Relaxed structures: F-43m CdS(110) on Amm2 KNbO3(010)

1 cell of CdS(110) on 1 of KNbO3(010), with [1-10] along [100]; the film is strained by −2.7% and −4.3% in the plane and +3.8% along its normal. The learned potential PET-MAD placed the film on the substrate, for up to three pairs of terminations. DFT then relaxed up to 6 Å on each side of the interface, with the rest of the substrate held and the rest of the film rigid, and the same atoms of each slab alone.

The interface (11 Cd, 7 K, 7 Nb, 21 O and 11 S atoms), relaxed in r2SCAN+rVV10:
57
Lattice="3.9654 0 0 0 5.7014 0 0 0 56" pbc="T T F"
O 1.984 1.568 6.755
K 0.002 0.03 7.721
O 0 3.104 8.011
Nb 1.982 2.7 8.11
O 1.983 4.515 9.34
O 1.982 1.567 9.543
O 3.964 0.091 10.881
K 0.003 2.858 10.906
Nb 1.997 5.601 10.857
O 1.983 1.504 12.298
O 1.983 4.355 12.273
Nb 1.983 2.756 13.706
O 0 2.938 13.706
K 0 5.684 13.706
O 1.983 1.504 15.114
O 1.983 4.355 15.14
O 0 0.087 16.548
K 0 2.833 16.548
Nb 1.983 5.606 16.548
O 1.983 1.504 17.981
O 1.983 4.355 17.956
Nb 1.983 2.756 19.39
O 0 2.938 19.39
K 0 5.684 19.39
O 1.979 1.493 20.782
O 1.982 4.333 20.862
O 3.961 0.098 22.228
K 0.007 2.858 22.202
Nb 1.995 5.617 22.245
O 1.991 1.572 23.575
O 1.965 4.482 23.74
Nb 2.016 2.738 25.005
O 3.958 3.03 25.07
K 0.01 0.015 25.305
O 1.899 1.594 26.39
S 2.122 4.374 27.455
Cd 0.146 2.834 27.788
Cd 2.05 5.564 29.65
S 0.071 1.38 29.781
S 2.061 4.274 31.838
Cd 0.078 2.741 31.896
S 0.075 1.396 34.009
Cd 2.058 5.559 34.01
Cd 0.075 2.709 36.161
S 2.058 4.247 36.16
S 0.075 1.396 38.311
Cd 2.058 5.559 38.312
Cd 0.075 2.709 40.463
S 2.058 4.247 40.462
S 0.075 1.396 42.613
Cd 2.058 5.559 42.614
Cd 0.075 2.758 44.707
S 2.058 4.296 44.8
S 0.076 1.395 46.824
Cd 2.059 5.562 47.031
Cd 0.076 3.145 48.546
S 2.059 4.391 49.238

The strained slab of F-43m CdS(110) alone (11 Cd and 11 S atoms), relaxed in r2SCAN+rVV10:
22
Lattice="3.9654 0 0 0 5.7014 0 0 0 35.84" pbc="T T F"
S 2.058 4.398 6.994
Cd 0.075 3.152 7.686
Cd 2.055 5.57 9.2
S 0.073 1.402 9.409
S 2.057 4.303 11.43
Cd 0.074 2.765 11.527
S 0.071 1.4 13.617
Cd 2.054 5.563 13.618
Cd 0.072 2.713 15.769
S 2.054 4.251 15.768
S 0.071 1.4 17.919
Cd 2.054 5.563 17.92
Cd 0.072 2.713 20.071
S 2.054 4.251 20.07
S 0.071 1.4 22.221
Cd 2.054 5.563 22.222
Cd 0.072 2.762 24.315
S 2.054 4.3 24.408
S 0.072 1.399 26.432
Cd 2.055 5.566 26.64
Cd 0.072 3.149 28.154
S 2.055 4.395 28.846
